Relaxed surfaces of Au2SiF8 (P-1)

Miller indices refer to the conventional cell with roughly a = 4.6 Å, b = 5.6 Å, c = 5.9 Å, alpha = 97.0°, beta = 107.1°, gamma = 100.9°. A slab's termination, or an adsorbate's site, needn't be the most stable one. Unless it was free, the lattice is the bulk crystal's, which may come from another functional.

A (01-1) slab (6 Au, 24 F and 3 Si atoms), relaxed in r2SCAN+rVV10:
33
Lattice="4.6716 0 0 -1.8016 7.0977 0 0 0 25.4803" pbc="T T F"
F 1.376 6.803 7.094
F 0.767 3.628 7.154
F 2.682 2.335 7.594
F 2.798 4.746 7.759
Au 4.241 0.913 8.102
Si 1.743 3.496 8.434
Au -0.716 6.098 8.7
F 0.695 2.245 9.106
F 0.823 4.69 9.281
F 2.199 0.236 9.609
F 2.702 3.381 9.743
F 4.388 0.08 11.425
F 0.248 3.154 11.527
F -0.236 5.824 11.9
F 1.748 1.143 12.094
Au 1.327 4.416 12.442
Si -1.142 7.02 12.74
Au 2.862 2.527 13.038
F 2.44 5.8 13.386
F -0.247 1.119 13.58
F -0.731 3.789 13.953
F -0.199 6.863 14.056
F 1.486 3.561 15.738
F 1.99 6.707 15.871
F 3.365 2.253 16.199
F -1.178 4.698 16.375
Au 0.233 0.845 16.781
Si 2.446 3.446 17.046
Au -0.052 6.03 17.378
F 1.391 2.196 17.721
F 1.507 4.608 17.886
F 3.422 3.315 18.327
F 2.813 0.139 18.387
